Relaxed structures from a DFT study of the aqueous cleavage of the Si-N bond of Si(NH2)3-NH2 (a cluster model of silicon nitride) by water (helped by HF); 3 further explicit waters

They can include metastable forms and fragments. Learned potentials proposed many of the starting structures.

The reactants' complex (1 F, 17 H, 4 N, 4 O and 1 Si atoms, singlet), relaxed in B3LYP-D4 in a continuum of water:
27
pbc="F F F"
N -1.32 0.518 -0.566
Si -1.097 0.149 1.082
N 0.043 1.421 1.772
N -2.586 0.177 1.882
N -0.169 -1.27 1.316
O -1.062 -1.794 -2.238
F 2.169 1.722 0.303
O 1.081 1.691 -2.103
O 1.637 -1.074 -2.58
O 2.447 -0.89 0.073
H -0.565 0.977 -1.091
H -2.222 0.906 -0.84
H 0.361 1.188 2.722
H -0.414 2.338 1.845
H -2.732 -0.335 2.749
H -3.249 0.943 1.777
H -0.525 -2.127 0.891
H 0.149 -1.48 2.264
H -1.234 -1.046 -1.613
H -1.18 -2.596 -1.706
H 1.519 1.758 -1.216
H 0.931 1.562 1.175
H 1.28 0.775 -2.393
H 1.978 -1.082 -1.653
H 0.715 -1.407 -2.5
H 1.587 -1.125 0.492
H 2.458 0.099 0.155

The products' complex (1 F, 17 H, 4 N, 4 O and 1 Si atoms, singlet), relaxed in B3LYP-D4 in a continuum of water:
27
pbc="F F F"
N -0.555 -0.517 0.6
Si -0.169 -0.763 -1.316
N 0.202 -1.051 -3.233
N -1.4 -1.959 -1.395
N -0.702 2.728 0.246
O -0.465 0.824 -1.674
F 1.105 1.256 2.008
O 1.416 -1.182 -1.027
O 2.731 -0.597 1.306
O -0.425 0.897 4.078
H -1.516 -0.197 0.754
H -0.46 -1.396 1.119
H 0.962 -0.439 -3.543
H -0.604 -0.84 -3.829
H 2.148 0.141 1.653
H -1.974 -2.241 -0.606
H -0.42 3.653 -0.083
H -0.035 2.436 0.973
H -1.615 2.84 0.694
H -0.594 1.516 -0.947
H -1.653 -2.464 -2.239
H 2.684 -1.296 1.975
H 1.836 -1.01 -0.149
H 0.492 -2.01 -3.448
H 0.064 0.168 1.079
H -1.217 0.467 3.722
H 0.164 1.034 3.284

An intermediate (1 F, 17 H, 4 N, 4 O and 1 Si atoms, singlet), relaxed in B3LYP-D4 in a continuum of water:
27
pbc="F F F"
N -1.169 -0.476 0.002
Si 0.548 -0.89 0.863
N -0.189 -2.159 1.758
N 1.287 -1.089 -0.708
N 2.283 -1.288 1.737
O -0.972 2.737 0.886
F -1.151 1.885 -1.544
O 0.669 0.622 1.548
O 1.473 1.541 -1.877
O -3.208 1.154 -2.974
H -1.522 -1.256 -0.561
H -1.897 -0.275 0.695
H 0.319 -2.801 2.359
H -1.151 -2.456 1.625
H 2.18 -1.574 -0.773
H 0.695 -1.412 -1.473
H 2.227 -1.156 2.751
H 2.62 -2.243 1.581
H -1.068 2.522 -0.084
H 3.019 -0.656 1.409
H -1.131 0.353 -0.624
H -0.441 3.546 0.919
H 0.047 1.349 1.31
H 1.533 0.649 -1.458
H 0.507 1.739 -1.815
H -3.091 0.204 -3.115
H -2.417 1.429 -2.436

An intermediate (1 F, 17 H, 4 N, 4 O and 1 Si atoms, singlet), relaxed in B3LYP-D4 in a continuum of water:
27
pbc="F F F"
N 1.521 -0.221 0.082
Si 0.439 0.718 -0.947
N 1.131 1.774 -2.131
N 0.487 2.181 0.397
N -1.267 0.584 -0.699
O 0.339 -0.65 -2.199
F -0.631 -2.72 -1.661
O -1.946 -2.765 0.632
O -0.82 1.116 2.825
O -0.015 -1.382 2.109
H 2.015 -0.987 -0.374
H 2.196 0.296 0.645
H 1.229 2.773 -1.977
H 1.051 1.566 -3.122
H -0.079 2.982 0.102
H 0.111 1.877 1.314
H -1.705 0.902 0.161
H -1.791 -0.189 -1.099
H -0.132 -1.677 -1.927
H 1.152 -0.817 -2.699
H -0.724 -1.89 1.653
H -0.571 0.172 2.642
H -1.474 -2.787 -0.239
H -0.446 1.311 3.697
H 1.432 2.541 0.564
H -2.049 -3.694 0.888
H 0.545 -1.017 1.364

An intermediate (1 F, 17 H, 4 N, 4 O and 1 Si atoms, singlet), relaxed in B3LYP-D4 in a continuum of water:
27
pbc="F F F"
N -2.224 0.244 1.453
Si -1.072 0.352 0.171
N -1.35 -0.526 -1.333
N 0.339 1.349 0.215
N -2.091 1.91 -0.58
O 3.262 -0.641 1.337
F 1.122 -0.829 2.841
O 1.004 -0.475 -2.812
O -0.163 -1.105 0.845
O 1.857 -1.987 -0.646
H -2.067 -0.381 2.239
H -2.828 1.018 1.716
H -2.11 -0.211 -1.933
H -1.441 -1.537 -1.229
H 0.318 2.358 0.109
H 1.187 1.044 0.682
H -3.073 1.681 -0.762
H -2.094 2.716 0.053
H 4.003 -1.109 1.748
H 2.509 -0.713 1.985
H 0.37 -0.97 1.778
H 1.352 0.429 -2.809
H 0.133 -0.419 -2.314
H -1.698 2.24 -1.467
H 0.525 -1.5 0.229
H 1.737 -1.429 -1.45
H 2.495 -1.511 -0.065

An intermediate (1 F, 17 H, 4 N, 4 O and 1 Si atoms, singlet), relaxed in B3LYP-D4 in a continuum of water:
27
pbc="F F F"
N -1.833 0.309 1.979
Si -0.78 0.129 0.624
N -1.185 -0.85 -0.786
N 0.646 1.161 0.46
N -1.81 1.672 -0.278
O 1.993 1.323 -1.961
F 0.923 -1.091 3.636
O 1.032 -1.235 -2.445
O 0.105 -1.2 1.394
O 2.044 -2.376 -0.177
H -1.861 -0.395 2.711
H -2.672 0.88 1.979
H -1.956 -0.553 -1.382
H -1.318 -1.839 -0.573
H 1.415 0.894 1.075
H 0.499 2.163 0.576
H -2.799 1.45 -0.427
H -1.788 2.536 0.273
H 1.557 2.018 -2.477
H 1.472 1.271 -1.103
H 0.565 -1.126 2.658
H 1.455 -0.346 -2.443
H 0.199 -1.077 -1.912
H -1.421 1.905 -1.197
H 0.808 -1.623 0.843
H 1.788 -1.994 -1.057
H 2.92 -2.009 0.013

An intermediate (1 F, 17 H, 4 N, 4 O and 1 Si atoms, singlet), relaxed in B3LYP-D4 in a continuum of water:
27
pbc="F F F"
N 0.168 -2.435 0.019
Si 0.668 -0.601 0.87
N 1.496 -1.496 2.092
N 1.404 -0.24 -0.695
N -1.086 -0.349 1
O 1.08 0.984 1.481
F -2.183 3.123 -0.608
O -0.208 0.41 -2.824
O -2.231 0.824 -1.131
O 0.524 3.251 0.012
H -0.416 -2.319 -0.814
H -0.354 -3.042 0.658
H 1.58 -2.506 2.134
H 2.091 -1.032 2.771
H 1.91 -1.009 -1.134
H -1.572 0.678 -1.867
H -1.341 0.343 1.705
H 0.695 2.427 0.528
H -1.66 -1.175 1.167
H -1.799 0.352 -0.329
H 2.036 0.561 -0.666
H -0.279 -0.388 -3.368
H 0.384 0.151 -2.047
H -2.22 2.055 -0.861
H 0.991 -2.97 -0.276
H -0.433 3.23 -0.19
H 0.757 1.171 2.374

An intermediate (1 F, 17 H, 4 N, 4 O and 1 Si atoms, singlet), relaxed in B3LYP-D4 in a continuum of water:
27
pbc="F F F"
N -0.606 1.195 -0.943
Si 0.231 -0.095 -1.803
N 1.352 0.276 -3.066
N 0 -1.737 -1.203
N 1.739 0.088 -0.47
O -2.514 0.664 1.049
F -1.083 -0.252 -2.9
O -1.266 -1.824 1.272
O -0.974 1.606 3.241
O 0.743 -0.353 2.338
H -1.238 1.729 -1.539
H -1.859 -1.037 1.256
H 2.361 0.273 -2.95
H 1.087 0.14 -4.037
H -0.543 -2.332 -1.827
H -1.848 0.819 0.32
H 2.486 -0.594 -0.633
H 1.287 -0.84 2.974
H 1.431 -0.046 0.507
H -2.092 1.073 1.835
H -0.855 -1.817 0.358
H -0.037 1.859 -0.419
H 0.043 -0.992 2.032
H -0.273 0.959 2.985
H -0.588 2.477 3.068
H 2.18 1.011 -0.516
H 0.836 -2.251 -0.929
